Relaxed crystal structures

Si2Se (Cmcm), relaxed in optB86b-vdW:
{"group": "Cmcm", "cell": {"a": 3.922, "b": 19.301, "c": 3.63}, "sites": [["Si", "4c", 0, 0.0374, 0.25], ["Si", "4c", 0, 0.6059, 0.25], ["Se", "4c", 0, 0.3173, 0.25]]}

Ge2Se (Cmcm), relaxed in optB86b-vdW:
{"group": "Cmcm", "cell": {"a": 4.108, "b": 19.115, "c": 3.807}, "sites": [["Ge", "4c", 0, 0.0392, 0.25], ["Ge", "4c", 0, 0.6127, 0.25], ["Se", "4c", 0, 0.3075, 0.25]]}

Ge2S (Cmcm), relaxed in optB86b-vdW:
{"group": "Cmcm", "cell": {"a": 4.097, "b": 18.639, "c": 3.662}, "sites": [["Ge", "4c", 0, 0.0414, 0.25], ["Ge", "4c", 0, 0.6162, 0.25], ["S", "4c", 0, 0.3089, 0.25]]}

Si2S (Cmcm), relaxed in optB86b-vdW:
{"group": "Cmcm", "cell": {"a": 3.904, "b": 18.773, "c": 3.485}, "sites": [["Si", "4c", 0, 0.0398, 0.25], ["Si", "4c", 0, 0.6103, 0.25], ["S", "4c", 0, 0.3181, 0.25]]}

Sn2S (Cmcm), relaxed in optB86b-vdW:
{"group": "Cmcm", "cell": {"a": 5.484, "b": 17.854, "c": 3.685}, "sites": [["Sn", "4c", 0, 0.0657, 0.25], ["Sn", "4c", 0, 0.631, 0.25], ["S", "4c", 0, 0.2784, 0.25]]}

Sn2Te (Cmcm), relaxed in optB86b-vdW:
{"group": "Cmcm", "cell": {"a": 4.745, "b": 20.651, "c": 4.447}, "sites": [["Sn", "4c", 0, 0.0419, 0.25], ["Sn", "4c", 0, 0.6201, 0.25], ["Te", "4c", 0, 0.2935, 0.25]]}
